Relaxed point defects in ZrNiSi (F-43m)

Each is one defect in a periodic cell, named by the atoms that it adds and removes. Nearby atoms may have rearranged, and its site needn't be the most stable one. Unless it was free, the lattice is the bulk crystal's, which may come from another functional.

One Zr vacancy (Ni16Si16Zr15, charge +2, atomic moments summing to 3.4 μB), loosely relaxed in r2SCAN:
47
Lattice="-5.7935 5.7935 -5.7935 5.7935 5.7935 -5.7935 -5.7935 -5.7935 -5.7935" pbc="T T T"
Zr -5.987 2.978 -14.563
Si -3.066 3.064 -14.623
Zr -2.97 5.989 -14.553
Si -5.788 5.789 -14.507
Ni -4.353 4.357 -13.104
Ni -7.269 1.444 -12.989
Ni -1.44 7.272 -12.987
Ni -1.042 1.031 -12.576
Zr -2.847 2.856 -11.683
Si -5.799 2.897 -11.594
Si -2.899 5.802 -11.595
Zr -5.8 0.003 -11.539
Zr -0.003 5.8 -11.538
Zr -8.753 2.831 -11.407
Zr -2.823 8.751 -11.41
Ni -7.286 -1.447 -10.101
Ni -4.296 1.451 -10.111
Ni -1.444 4.286 -10.106
Ni 1.441 7.294 -10.1
Zr -2.815 -0.187 -8.762
Si -2.745 2.74 -8.831
Zr 0.185 2.809 -8.771
Si -5.789 -0.002 -8.656
Si -5.776 5.782 -8.703
Zr -5.884 -2.95 -8.621
Zr -5.726 2.941 -8.63
Zr -2.936 5.729 -8.632
Si 0.007 5.792 -8.645
Zr 2.959 5.885 -8.621
Si -3.036 -3.023 -8.52
Si 3.026 3.032 -8.52
Ni -1.446 1.443 -7.316
Ni -4.354 -1.475 -7.197
Ni 1.477 4.356 -7.198
Ni -4.657 4.676 -6.895
Zr -2.928 2.925 -5.865
Si -5.798 -2.85 -5.804
Si -2.904 -0.012 -5.795
Zr -0.007 0.008 -5.807
Si -5.765 2.872 -5.804
Si 0.014 2.905 -5.797
Si -2.875 5.773 -5.802
Si 2.855 5.8 -5.801
Ni -4.931 -4.926 -5.021
Ni 4.918 4.94 -5.015
Ni -1.433 -1.421 -4.313
Ni 1.427 1.433 -4.315

One Zr vacancy (Ni16Si16Zr15, charge +3, atomic moments summing to 2.7 μB), relaxed in r2SCAN:
47
Lattice="-5.7935 5.7935 -5.7935 5.7935 5.7935 -5.7935 -5.7935 -5.7935 -5.7935" pbc="T T T"
Si -3.072 3.077 -14.628
Zr -5.921 2.972 -14.549
Si -5.776 5.78 -14.467
Zr -2.964 5.989 -14.546
Ni -4.342 4.36 -13.082
Ni -7.284 1.478 -13.019
Ni -1.434 7.273 -13
Ni -0.99 0.926 -12.491
Zr -2.818 2.843 -11.701
Zr -5.819 0.021 -11.563
Si -5.785 2.913 -11.592
Si -2.904 5.794 -11.596
Zr -0.003 5.796 -11.557
Zr -2.82 8.746 -11.473
Ni -0.984 -0.901 -10.666
Ni -7.284 -1.432 -10.108
Ni -4.296 1.458 -10.128
Ni -1.447 4.282 -10.12
Ni 1.443 7.289 -10.117
Si -2.752 2.746 -8.841
Zr 0.174 2.809 -8.782
Zr -2.818 -0.119 -8.741
Si -5.785 -0.002 -8.672
Zr -2.926 5.725 -8.652
Si -5.76 5.778 -8.703
Si 0.017 5.79 -8.664
Zr -5.915 -2.958 -8.619
Zr -5.731 2.944 -8.643
Si -3.073 -3.041 -8.512
Si 3.026 3.047 -8.539
Ni -1.445 1.468 -7.308
Ni -4.343 -1.493 -7.223
Ni 1.473 4.365 -7.22
Ni -4.631 4.65 -6.935
Zr -2.924 2.932 -5.859
Si -5.776 -2.874 -5.811
Si -2.904 -0.01 -5.793
Zr -0.003 0.027 -5.794
Si -5.758 2.886 -5.81
Si 0.018 2.921 -5.8
Si -2.911 5.774 -5.814
Si 2.824 5.783 -5.804
Zr -2.963 -2.961 -5.598
Ni -4.956 -4.955 -4.958
Ni -1.436 -1.411 -4.315
Ni 1.441 1.467 -4.3
Zr -2.822 0.11 -2.837

One Zr vacancy (Ni16Si16Zr15, charge +1, atomic moments summing to 4.3 μB), loosely relaxed in r2SCAN:
47
Lattice="-5.7935 5.7935 -5.7935 5.7935 5.7935 -5.7935 -5.7935 -5.7935 -5.7935" pbc="T T T"
Si -3.057 3.053 -14.621
Si -5.789 5.79 -14.506
Ni -4.363 4.368 -13.1
Ni -7.27 1.437 -12.998
Ni -1.437 7.27 -12.998
Ni -0.963 0.96 -12.518
Zr -2.84 2.844 -11.718
Zr -5.791 0.005 -11.554
Si -5.797 2.897 -11.593
Si -2.902 5.795 -11.595
Zr -0.004 5.793 -11.553
Zr -2.827 8.753 -11.411
Ni -10.705 0.875 -10.796
Ni -7.281 -1.441 -10.128
Ni -4.297 1.451 -10.126
Ni -1.445 4.29 -10.124
Ni 1.438 7.285 -10.125
Zr -2.82 -0.187 -8.772
Zr -8.76 0.186 -8.773
Si -2.737 2.738 -8.838
Zr 0.186 2.818 -8.773
Zr -0.191 8.766 -8.776
Si -5.792 -0.002 -8.67
Si -5.788 5.794 -8.697
Si 0.005 5.794 -8.653
Zr -5.918 -2.96 -8.612
Zr -5.69 2.953 -8.62
Zr -2.951 5.694 -8.625
Zr 2.965 5.916 -8.617
Si -3.041 -3.03 -8.529
Si 3.035 3.039 -8.525
Ni -1.439 1.436 -7.311
Ni -4.361 -1.478 -7.205
Ni 1.482 4.361 -7.205
Ni -4.759 4.771 -6.785
Zr -2.944 2.943 -5.9
Si -5.793 -2.852 -5.796
Si -2.899 -0.005 -5.796
Zr -0.005 0.006 -5.803
Si -5.788 2.854 -5.796
Si 0.009 2.906 -5.793
Si -2.859 5.794 -5.797
Si 2.864 5.792 -5.794
Zr -2.961 -2.958 -5.619
Ni 4.922 4.923 -5.001
Ni -1.426 -1.422 -4.306
Ni 1.423 1.428 -4.306

One Zr vacancy (Ni16Si16Zr15, charge +5, atomic moments summing to 2.8 μB), loosely relaxed in r2SCAN:
47
Lattice="-5.7935 5.7935 -5.7935 5.7935 5.7935 -5.7935 -5.7935 -5.7935 -5.7935" pbc="T T T"
Si -3.101 3.08 -14.655
Zr -5.973 2.96 -14.536
Si -5.787 5.788 -14.471
Zr -2.968 5.974 -14.519
Ni -4.364 4.353 -13.095
Ni -7.303 1.442 -12.996
Ni -1.43 7.288 -13.001
Zr -2.817 2.846 -11.731
Zr -5.796 0.013 -11.564
Si -5.784 2.905 -11.594
Si -2.907 5.789 -11.591
Zr -0.01 5.795 -11.552
Zr -2.842 8.73 -11.426
Ni -0.853 10.698 -10.733
Ni -7.307 -1.42 -10.138
Ni -4.272 1.442 -10.135
Ni -1.438 4.276 -10.123
Ni 1.426 7.297 -10.122
Si -2.699 2.7 -8.881
Zr 0.195 2.82 -8.761
Zr -2.809 -0.181 -8.741
Si -5.788 -0.001 -8.672
Si -5.774 5.79 -8.721
Si 0.01 5.789 -8.668
Zr -5.943 -2.945 -8.631
Zr -5.678 2.944 -8.642
Zr -2.948 5.688 -8.645
Si -3.091 -3.056 -8.515
Si -8.515 3.059 -8.521
Ni -1.44 1.457 -7.313
Ni -4.369 -1.492 -7.215
Ni 1.505 4.366 -7.209
Ni -4.797 4.773 -6.792
Ni -6.695 -4.867 -6.712
Zr -2.956 2.94 -5.903
Si -5.786 -2.857 -5.811
Si -2.904 0 -5.799
Zr -0.009 0.015 -5.801
Si -5.781 2.856 -5.811
Si 0.003 2.908 -5.8
Si -2.905 5.791 -5.811
Si 2.883 5.786 -5.803
Zr -2.955 -2.923 -5.616
Ni -4.937 -4.908 -4.938
Ni -1.42 -1.418 -4.299
Ni 1.42 1.439 -4.296
Zr -2.828 0.129 -2.846

One Zr vacancy (Ni16Si16Zr15, charge -1, atomic moments summing to 0.8 μB), loosely relaxed in r2SCAN:
47
Lattice="-5.7935 5.7935 -5.7935 5.7935 5.7935 -5.7935 -5.7935 -5.7935 -5.7935" pbc="T T T"
Zr -5.783 2.916 -14.502
Ni -4.317 4.32 -13.025
Si -8.69 0.002 -11.586
Zr -5.777 0.002 -11.587
Si -2.854 -0.003 -11.582
Zr -8.708 2.876 -11.608
Si -5.791 2.892 -11.582
Zr -2.873 2.871 -11.576
Si -2.894 5.793 -11.586
Si -0.003 8.694 -11.58
Ni -10.23 1.339 -10.257
Ni -7.258 4.326 -10.151
Ni -4.325 7.257 -10.152
Ni -1.373 10.212 -10.221
Ni -4.356 1.473 -10.115
Ni -1.474 4.354 -10.114
Zr -5.781 -2.915 -8.67
Zr -8.71 -0.015 -8.712
Si -5.792 0.003 -8.695
Zr -2.875 0.006 -8.712
Si -0.004 -0.003 -8.711
Si -8.703 2.877 -8.714
Zr -5.797 2.929 -8.657
Si -2.894 2.901 -8.687
Zr -0.005 2.875 -8.712
Zr -2.924 5.802 -8.661
Si 0.001 5.792 -8.686
Zr 2.92 5.781 -8.664
Si -2.882 8.704 -8.71
Ni -4.324 -1.436 -7.263
Ni -7.257 1.439 -7.264
Ni 1.438 4.328 -7.261
Ni -1.43 7.248 -7.256
Ni -1.479 1.479 -7.235
Ni -4.459 4.475 -7.11
Si -5.793 -2.899 -5.794
Zr -5.793 0 -5.794
Si -2.896 0.002 -5.791
Zr 0.001 0.001 -5.805
Zr -2.926 2.926 -5.782
Si 0 2.901 -5.793
Zr 2.919 2.919 -5.809
Ni -4.324 1.438 -4.329
Ni -1.429 4.333 -4.339
Si 0.001 0.006 -2.909
Si -2.884 2.886 -2.887
Ni -1.336 1.337 -1.337

One Si vacancy (Ni16Si15Zr16, charge -4), relaxed in r2SCAN:
47
Lattice="-5.7935 5.7935 -5.7935 5.7935 5.7935 -5.7935 -5.7935 -5.7935 -5.7935" pbc="T T T"
Ni -4.316 4.356 -13.067
Ni -7.27 1.475 -13.033
Ni -1.342 7.123 -12.921
Zr -5.718 5.868 -11.667
Si -2.956 0.006 -11.584
Si -5.792 2.948 -11.588
Zr -2.897 2.897 -11.589
Si -2.839 5.788 -11.583
Zr -5.875 0.077 -11.514
Zr -8.689 2.896 -11.479
Ni -10.239 1.331 -10.26
Ni -7.268 -1.44 -10.117
Ni -4.371 1.48 -10.11
Ni -1.424 4.312 -10.108
Zr -2.896 0.003 -8.693
Si -0.003 -0.001 -8.744
Zr -8.687 0.112 -8.694
Zr -5.929 2.895 -8.695
Si -2.898 2.897 -8.691
Zr 0.133 2.898 -8.695
Zr -2.899 5.788 -8.693
Zr -0.001 8.691 -8.695
Si -5.794 0.005 -8.639
Si 0 5.789 -8.639
Ni -1.424 1.484 -7.281
Ni -4.371 4.308 -7.282
Ni -4.317 -1.476 -7.237
Ni 1.338 4.463 -7.127
Zr 2.895 2.896 -5.911
Si -5.796 -2.948 -5.796
Si -2.839 0.008 -5.802
Si -5.794 2.844 -5.798
Zr -2.898 2.897 -5.804
Si 0 2.95 -5.8
Si -2.955 5.786 -5.802
Zr -5.715 -0.078 -5.721
Ni -1.347 -1.331 -4.467
Ni 1.474 1.474 -4.364
Ni 4.317 4.319 -4.365
Ni -4.32 1.436 -4.324
Si 0 0 -2.951
Zr -2.901 -0.115 -2.901
Si -2.897 2.896 -2.896
Zr -0.001 2.896 -2.9
Si 2.896 2.898 -2.901
Ni -1.478 1.434 -1.479
Zr -0.076 -0.075 -0.078

One Si vacancy (Ni16Si15Zr16, charge -3, atomic moments summing to 0.6 μB), relaxed in r2SCAN:
47
Lattice="-5.7935 5.7935 -5.7935 5.7935 5.7935 -5.7935 -5.7935 -5.7935 -5.7935" pbc="T T T"
Ni -4.446 7.122 -16.032
Ni -4.327 4.347 -13.059
Ni -7.275 1.481 -13.02
Si -2.947 0.003 -11.585
Si -5.794 2.936 -11.585
Zr -2.894 2.896 -11.59
Si -0.003 2.852 -11.588
Si -2.853 5.792 -11.586
Zr -5.866 0.066 -11.526
Ni -7.26 -1.448 -10.121
Ni -4.359 1.469 -10.114
Ni -1.429 4.323 -10.115
Si -5.793 0.001 -8.656
Zr -2.894 -0.003 -8.693
Si -0.005 -0.006 -8.735
Zr -8.693 0.064 -8.7
Zr -5.859 2.893 -8.695
Si -2.886 2.898 -8.691
Zr 0.104 2.899 -8.693
Zr 2.887 5.729 -8.688
Zr -2.894 5.795 -8.693
Zr -0.01 8.691 -8.694
Si 2.895 8.691 -8.691
Si -0.003 5.793 -8.65
Ni -1.429 1.472 -7.276
Ni -4.361 4.32 -7.278
Ni -4.316 -1.477 -7.228
Ni -7.137 1.334 -7.156
Ni 1.341 4.465 -7.15
Zr 0.06 0.061 -5.858
Zr 2.889 2.902 -5.939
Zr 5.725 5.728 -5.86
Si -2.853 0.003 -5.799
Si -5.797 2.856 -5.799
Zr -2.895 2.898 -5.803
Si 0 2.943 -5.8
Si -2.947 5.788 -5.801
Zr -2.902 -2.903 -5.658
Zr -5.733 -0.062 -5.738
Ni -1.346 -1.335 -4.441
Ni 1.475 1.475 -4.372
Ni 4.311 4.312 -4.374
Ni -4.332 1.447 -4.331
Si 0.001 0.003 -2.936
Zr 0.009 2.896 -2.9
Si 2.895 2.898 -2.901
Ni -1.47 1.443 -1.477

One interstitial Si atom (Ni16Si17Zr16, charge +2), loosely relaxed in r2SCAN:
49
Lattice="-5.7935 5.7935 -5.7935 5.7935 5.7935 -5.7935 -5.7935 -5.7935 -5.7935" pbc="T T T"
Ni -4.379 7.094 -15.962
Si -5.804 5.758 -14.498
Si -2.907 7.688 -14.442
Ni -7.281 1.456 -13.018
Ni -4.409 4.254 -12.973
Zr -5.822 0.035 -11.564
Si -2.914 0.03 -11.578
Zr -8.685 2.888 -11.564
Si -5.817 2.915 -11.562
Si -2.873 5.76 -11.576
Zr -2.895 2.896 -11.53
Ni -4.296 7.258 -10.173
Ni -4.37 1.458 -10.105
Ni -1.426 4.333 -10.107
Si -8.682 -2.895 -8.687
Zr -8.684 -0.426 -8.698
Si -5.775 -0.04 -8.677
Zr -2.896 0.002 -8.696
Zr -5.824 2.896 -8.692
Si -2.903 2.895 -8.691
Zr 0.009 2.893 -8.692
Zr -2.897 5.787 -8.697
Si -0.015 5.831 -8.678
Si -2.893 8.689 -8.697
Zr -0.056 8.689 -8.695
Ni -1.426 1.452 -7.282
Ni -4.37 4.333 -7.282
Ni -7.169 -4.256 -7.176
Ni -4.299 -1.465 -7.222
Ni -7.191 1.28 -7.207
Ni 1.407 4.499 -7.221
Zr -2.894 2.895 -5.856
Si -5.764 -2.917 -5.766
Zr -5.754 -0.041 -5.764
Si -2.873 0.029 -5.81
Zr 0.037 0.037 -5.826
Si -5.817 2.874 -5.822
Si 0.029 2.914 -5.824
Zr 2.903 2.902 -5.839
Zr -5.821 5.757 -5.823
Si -2.913 5.761 -5.808
Ni -1.404 -1.295 -4.39
Ni -4.404 1.537 -4.413
Ni -1.377 4.253 -4.421
Ni 4.307 4.328 -4.377
Si -2.963 -1.897 -2.981
Si 0.014 0.033 -2.912
Zr -2.886 0.418 -2.895
Zr 0.066 2.894 -2.901

Zr in place of one Ni atom (Ni15Si16Zr17, charge +2, atomic moments summing to 1.4 μB), loosely relaxed in r2SCAN:
48
Lattice="-5.7935 5.7935 -5.7935 5.7935 5.7935 -5.7935 -5.7935 -5.7935 -5.7935" pbc="T T T"
Zr -2.733 5.643 -14.212
Ni -4.377 4.299 -12.987
Si -2.928 0.006 -11.589
Si -5.803 2.895 -11.584
Zr -2.908 2.894 -11.583
Si -0.028 2.919 -11.609
Si -2.908 5.799 -11.51
Ni -7.255 -1.427 -10.15
Zr -9.984 1.262 -10.126
Ni -4.349 1.453 -10.146
Ni -1.46 4.36 -10.149
Zr -5.815 -2.876 -8.708
Si -5.755 0.025 -8.696
Zr -2.912 0.011 -8.7
Zr -5.778 2.912 -8.693
Si -2.908 2.896 -8.696
Zr -0.048 2.963 -8.672
Zr -2.891 5.795 -8.727
Si 0.007 5.813 -8.7
Zr -0.017 8.684 -8.698
Si 2.871 8.66 -8.695
Si -0.089 -0.071 -8.63
Ni -4.352 -1.418 -7.282
Ni -4.34 4.326 -7.284
Ni -1.431 7.245 -7.287
Ni -7.192 1.483 -7.193
Ni -1.47 1.455 -7.236
Ni 1.45 4.367 -7.231
Si -2.782 5.694 -5.976
Zr -2.888 -2.801 -5.885
Zr -5.786 0.004 -5.79
Si -2.903 0.026 -5.798
Zr -0.02 0.008 -5.793
Si -5.782 2.899 -5.789
Zr -2.898 2.885 -5.802
Si -0.001 2.905 -5.795
Zr 2.899 2.91 -5.788
Zr 0.017 5.805 -5.811
Ni -1.436 -1.422 -4.356
Ni -4.347 1.452 -4.351
Ni 1.432 1.462 -4.353
Ni 4.317 4.338 -4.353
Zr -2.898 0.012 -2.905
Si 0.001 0.012 -2.936
Si 2.882 2.902 -2.926
Si -2.83 -2.826 -2.844
Ni -1.485 1.468 -1.49
Zr -0.111 -0.027 -0.117

Zr in place of one Ni atom (Ni15Si16Zr17, charge +4), loosely relaxed in r2SCAN:
48
Lattice="-5.7935 5.7935 -5.7935 5.7935 5.7935 -5.7935 -5.7935 -5.7935 -5.7935" pbc="T T T"
Ni -7.164 4.397 -15.857
Si -8.677 2.889 -14.434
Si -6.069 5.427 -14.12
Ni -4.352 4.374 -13.065
Ni -7.266 1.463 -13.015
Zr -5.815 0.038 -11.563
Si -2.9 0.045 -11.56
Si -5.839 2.905 -11.593
Zr -2.923 2.914 -11.615
Si -2.882 5.812 -11.611
Zr -8.768 2.817 -11.513
Zr -5.761 5.807 -11.495
Zr -2.823 8.717 -11.544
Ni -4.354 1.468 -10.159
Ni -1.407 4.304 -10.208
Ni -7.247 -1.443 -10.136
Ni -4.284 7.249 -10.124
Zr 0.479 1.372 -9.986
Si -5.733 5.786 -8.775
Zr -8.632 0.035 -8.732
Si -5.806 0.006 -8.694
Zr -2.968 0.013 -8.708
Zr -5.824 2.875 -8.725
Si -2.922 2.865 -8.739
Zr -2.833 5.774 -8.717
Si 0.068 5.896 -8.687
Zr 0.038 8.602 -8.708
Si 2.798 2.913 -8.632
Zr -0.197 3.3 -8.292
Ni -4.337 -1.442 -7.252
Ni -1.383 1.36 -7.296
Ni -4.25 4.241 -7.341
Ni -7.205 -4.292 -7.231
Ni -7.248 1.44 -7.248
Ni 1.559 4.444 -7.134
Zr -5.919 5.466 -6.144
Si -5.857 -2.716 -5.994
Si -2.888 -0.054 -5.792
Zr -5.779 0.031 -5.812
Si -5.722 2.793 -5.811
Zr -2.829 2.849 -5.823
Si -2.97 5.736 -5.816
Si 0.077 2.908 -5.667
Ni -1.475 -1.474 -4.364
Ni -4.288 1.437 -4.362
Zr -2.836 0.016 -2.885
Si -2.88 2.915 -2.921
Zr 0.018 2.912 -2.931

Zr in place of one Ni atom (Ni15Si16Zr17, charge +5, atomic moments summing to 0.8 μB), loosely relaxed in r2SCAN:
48
Lattice="-5.7935 5.7935 -5.7935 5.7935 5.7935 -5.7935 -5.7935 -5.7935 -5.7935" pbc="T T T"
Ni -7.14 4.417 -15.879
Si -8.669 2.893 -14.423
Si -6.12 5.378 -14.068
Ni -4.362 4.38 -13.069
Ni -7.27 1.457 -13.012
Zr -5.795 0.044 -11.558
Si -2.861 0.051 -11.562
Si -5.853 2.905 -11.597
Zr -2.925 2.915 -11.625
Si -2.882 5.813 -11.621
Zr -5.758 5.814 -11.477
Zr -2.818 8.719 -11.533
Ni -4.347 1.473 -10.161
Ni -1.403 4.292 -10.202
Ni -7.255 -1.435 -10.145
Ni -4.285 7.259 -10.122
Zr 0.347 1.347 -9.924
Si -5.742 5.784 -8.775
Zr -8.651 0.027 -8.733
Si -5.82 0.007 -8.695
Zr -2.987 0.013 -8.712
Zr -5.819 2.871 -8.731
Si -2.902 2.863 -8.746
Zr -2.835 5.778 -8.736
Si 0.06 5.905 -8.688
Zr 0.047 8.593 -8.722
Si 2.812 2.928 -8.609
Zr -0.167 3.331 -8.285
Ni -4.245 4.24 -7.351
Ni -7.257 1.44 -7.257
Ni -1.378 1.373 -7.306
Ni -7.203 -4.305 -7.24
Ni -4.34 -1.449 -7.247
Ni 1.582 4.449 -7.128
Zr -5.835 5.517 -6.145
Si -5.846 -2.741 -5.983
Si -2.884 -0.067 -5.798
Zr -5.781 0.032 -5.819
Si -5.731 2.81 -5.819
Zr -2.837 2.835 -5.823
Si -2.92 5.708 -5.848
Zr -3.004 -2.99 -5.714
Si 0.069 2.911 -5.665
Ni -1.485 -1.484 -4.365
Ni -4.292 1.434 -4.37
Zr -2.835 0.023 -2.891
Si -2.878 2.918 -2.926
Zr 0.02 2.92 -2.934

Zr in place of one Ni atom (Ni15Si16Zr17, charge -1, atomic moments summing to 2.1 μB), loosely relaxed in r2SCAN:
48
Lattice="-5.7935 5.7935 -5.7935 5.7935 5.7935 -5.7935 -5.7935 -5.7935 -5.7935" pbc="T T T"
Zr -5.798 2.903 -14.486
Zr -2.812 5.685 -14.349
Ni -4.365 4.293 -12.99
Ni -1.413 7.247 -12.994
Si -2.933 0.007 -11.583
Si -5.793 2.895 -11.584
Zr -2.903 2.895 -11.585
Si -0.071 2.942 -11.632
Si -2.901 5.797 -11.543
Zr -10.033 1.438 -10.216
Ni -4.352 1.448 -10.146
Ni -1.476 4.373 -10.141
Ni 1.44 7.24 -10.142
Zr -5.794 -2.896 -8.686
Si -5.772 0.006 -8.696
Zr -2.886 0.015 -8.704
Si -0.03 -0.022 -8.672
Zr -5.803 2.896 -8.7
Si -2.912 2.894 -8.698
Si -5.787 5.795 -8.733
Zr -2.897 5.795 -8.699
Si 0.002 5.825 -8.69
Si 2.888 8.657 -8.696
Zr -0.05 2.96 -8.636
Si 2.96 2.975 -8.614
Ni -4.349 -1.389 -7.301
Ni -4.338 4.29 -7.3
Ni -1.436 7.251 -7.265
Ni -1.461 1.447 -7.23
Ni 1.459 4.386 -7.205
Zr -2.888 -2.775 -5.854
Si -2.795 5.671 -5.9
Zr 5.682 5.698 -5.896
Zr -5.794 -0.008 -5.795
Si -2.896 0.047 -5.796
Zr 0.007 0.009 -5.81
Si -5.783 2.86 -5.793
Zr -2.893 2.882 -5.8
Si 0.01 2.894 -5.77
Zr 2.897 2.898 -5.786
Zr -0.003 5.793 -5.794
Ni -1.42 -1.401 -4.355
Ni 1.444 1.449 -4.344
Ni -1.419 4.304 -4.348
Ni 4.316 4.318 -4.337
Zr -2.9 0.006 -2.901
Si 2.891 2.898 -2.919
Ni -1.483 1.454 -1.487

Ni in place of one Zr atom (Ni17Si16Zr15, charge +2, atomic moments summing to 1.8 μB), relaxed in r2SCAN:
48
Lattice="-5.7935 5.7935 -5.7935 5.7935 5.7935 -5.7935 -5.7935 -5.7935 -5.7935" pbc="T T T"
Zr -5.796 2.907 -14.491
Si -5.8 5.784 -14.521
Ni -4.327 4.329 -13.053
Ni -1.452 7.246 -13.035
Ni -11.576 0.003 -11.575
Zr -5.802 -0.002 -11.584
Zr -8.687 2.882 -11.578
Si -5.791 2.894 -11.589
Zr -2.901 2.876 -11.588
Zr -5.791 5.792 -11.601
Si -2.895 5.786 -11.585
Zr 0.002 5.782 -11.582
Ni -10.225 1.343 -10.245
Ni -7.241 -1.464 -10.119
Ni -4.349 1.454 -10.126
Ni -1.46 4.322 -10.128
Ni -4.335 7.244 -10.133
Zr -8.69 0.013 -8.698
Si -5.792 -0.005 -8.685
Zr -2.897 -0.011 -8.702
Si -8.686 2.897 -8.693
Zr -5.809 2.899 -8.69
Si -2.892 2.885 -8.696
Zr 0.014 2.884 -8.694
Si -5.791 5.787 -8.692
Zr -2.893 5.793 -8.678
Si -0.003 5.792 -8.689
Zr 2.892 5.779 -8.684
Si -2.901 8.682 -8.695
Ni -1.464 1.46 -7.26
Ni 1.44 4.335 -7.252
Ni -1.447 7.255 -7.258
Ni -4.332 -1.469 -7.249
Ni -4.45 4.452 -7.137
Ni 4.439 7.111 -7.134
Si -5.804 -2.938 -5.803
Si -2.896 0 -5.797
Si -5.787 2.909 -5.8
Zr -2.89 2.91 -5.789
Si -0.003 2.896 -5.792
Zr 2.89 2.903 -5.806
Si -2.92 5.78 -5.804
Si 2.901 5.794 -5.797
Ni 4.436 4.45 -4.472
Ni -1.454 -1.452 -4.345
Ni -4.335 1.459 -4.34
Si -2.901 2.896 -2.9
Zr 0.004 2.882 -2.89

Ni in place of one Zr atom (Ni17Si16Zr15, charge +5, atomic moments summing to 2.7 μB), relaxed in r2SCAN:
48
Lattice="-5.7935 5.7935 -5.7935 5.7935 5.7935 -5.7935 -5.7935 -5.7935 -5.7935" pbc="T T T"
Si -2.928 3.023 -14.51
Si -5.823 5.754 -14.471
Zr -2.97 5.992 -14.533
Zr -5.809 2.892 -14.442
Ni -4.309 4.39 -13.076
Ni -7.283 1.486 -12.974
Ni -1.416 7.27 -12.989
Ni -1.255 1.337 -12.831
Zr -5.783 0.033 -11.551
Si -2.903 0.013 -11.578
Si -5.809 2.933 -11.562
Zr -2.883 2.942 -11.594
Si -2.863 5.825 -11.6
Zr 0.029 5.788 -11.535
Ni -11.015 0.525 -11.051
Ni -1.254 -1.244 -10.243
Ni -7.284 -1.384 -10.098
Ni -4.293 1.475 -10.114
Ni -1.4 4.308 -10.104
Ni 1.463 7.287 -10.12
Zr 0.199 2.787 -8.797
Zr -5.81 -2.857 -8.695
Zr -5.691 2.912 -8.678
Si -2.754 2.864 -8.724
Si -5.765 5.819 -8.706
Zr -2.876 5.792 -8.686
Si 0.003 5.756 -8.651
Zr 2.885 5.883 -8.664
Si -2.927 -2.922 -8.566
Si -5.808 0.028 -8.649
Zr -2.882 -0.007 -8.644
Si -8.531 3.037 -8.548
Ni -1.401 1.485 -7.277
Ni -4.312 -1.487 -7.197
Ni 1.449 4.366 -7.222
Ni -4.431 4.527 -7.061
Ni -6.777 4.791 -6.794
Si -5.824 -2.889 -5.833
Si -2.864 -0.013 -5.766
Zr 0.027 0.047 -5.798
Si -5.756 2.886 -5.77
Zr -2.872 2.905 -5.796
Si 0.006 2.932 -5.83
Si -2.89 5.751 -5.843
Zr 2.89 2.93 -5.701
Zr -2.966 -2.944 -5.598
Ni -1.418 -1.403 -4.32
Ni 1.461 1.472 -4.311

Ni in place of one Zr atom (Ni17Si16Zr15, charge -1, atomic moments summing to 2.5 μB), loosely relaxed in r2SCAN:
48
Lattice="-5.7935 5.7935 -5.7935 5.7935 5.7935 -5.7935 -5.7935 -5.7935 -5.7935" pbc="T T T"
Zr -5.785 2.914 -14.476
Si -2.881 2.882 -14.465
Ni -4.334 4.341 -13.02
Si -2.882 0 -11.585
Zr -8.716 2.866 -11.608
Si -5.794 2.892 -11.58
Zr -2.88 2.906 -11.577
Si -0.002 2.891 -11.588
Si -2.899 5.801 -11.588
Ni -10.243 1.336 -10.251
Ni -1.416 -1.416 -10.144
Ni -4.343 1.465 -10.124
Ni -1.456 4.362 -10.132
Zr -5.785 -2.89 -8.673
Si -2.88 -2.878 -8.704
Zr -8.715 -0.02 -8.72
Si -5.794 0.006 -8.694
Zr -2.88 0.011 -8.682
Si -0.002 -0.002 -8.697
Zr -5.817 2.917 -8.67
Si -2.913 2.915 -8.671
Zr -0.021 2.87 -8.718
Si 2.863 2.865 -8.721
Si -5.791 5.794 -8.679
Zr -2.889 5.805 -8.674
Si 0.003 5.791 -8.685
Ni -7.269 1.425 -7.268
Ni 1.419 4.319 -7.268
Ni -7.208 -4.349 -7.209
Ni -4.335 -1.431 -7.247
Ni -1.456 1.456 -7.227
Ni -4.343 4.379 -7.209
Ni -1.427 7.248 -7.249
Ni 5.038 5.049 -6.539
Zr -5.797 0.014 -5.796
Si -2.9 -0.002 -5.785
Zr -0.004 -0.003 -5.781
Si -5.792 2.91 -5.792
Zr -2.888 2.914 -5.783
Si 0.003 2.901 -5.795
Zr 2.913 2.914 -5.817
Si -2.911 5.789 -5.797
Zr 0.014 5.79 -5.798
Ni -1.476 -1.474 -4.37
Ni -4.325 1.452 -4.326
Ni 1.467 1.468 -4.346
Ni -1.427 4.339 -4.34
Zr -2.879 -0.024 -2.879

Ni in place of one Si atom (Ni17Si15Zr16, charge +2, atomic moments summing to 1.6 μB), relaxed in r2SCAN:
48
Lattice="-5.7935 5.7935 -5.7935 5.7935 5.7935 -5.7935 -5.7935 -5.7935 -5.7935" pbc="T T T"
Ni -4.34 4.348 -13.051
Zr -8.682 2.898 -11.578
Si -5.795 2.881 -11.594
Zr -2.9 2.897 -11.592
Si -0.015 2.908 -11.589
Si -2.91 5.792 -11.588
Zr -0.004 5.786 -11.589
Zr -2.884 8.686 -11.587
Si 0.001 8.703 -11.58
Ni 1.397 1.425 -10.161
Ni -7.181 4.378 -10.173
Ni -4.34 1.446 -10.145
Ni -1.459 4.345 -10.146
Ni 1.449 7.236 -10.136
Ni -1.451 10.134 -10.142
Zr -8.682 0.003 -8.691
Si -5.795 -0.006 -8.711
Zr -2.9 -0.002 -8.693
Si -0.015 -0.002 -8.683
Ni -8.667 2.889 -8.705
Zr -5.75 2.898 -8.692
Si -2.895 2.896 -8.693
Zr -0.058 2.893 -8.693
Zr -2.9 5.793 -8.696
Si -0.014 5.795 -8.71
Si -2.893 8.689 -8.691
Zr -0.002 8.689 -8.693
Ni -4.339 -1.46 -7.24
Ni -7.184 1.417 -7.213
Ni -1.461 1.445 -7.245
Ni -4.338 4.345 -7.246
Ni 1.405 4.36 -7.229
Ni -1.454 7.244 -7.243
Si -2.91 0.002 -5.797
Zr 0 0.004 -5.808
Zr -2.9 2.894 -5.798
Si -0.014 2.881 -5.792
Zr -5.787 5.79 -5.802
Si -2.882 5.792 -5.797
Zr 0.013 5.789 -5.802
Si 2.911 5.793 -5.796
Ni 1.449 1.455 -4.354
Ni -1.452 4.344 -4.347
Zr -2.884 -0.002 -2.902
Si 0 0.008 -2.89
Si -2.893 2.896 -2.901
Zr -0.001 2.896 -2.898
Ni -1.453 1.448 -1.458
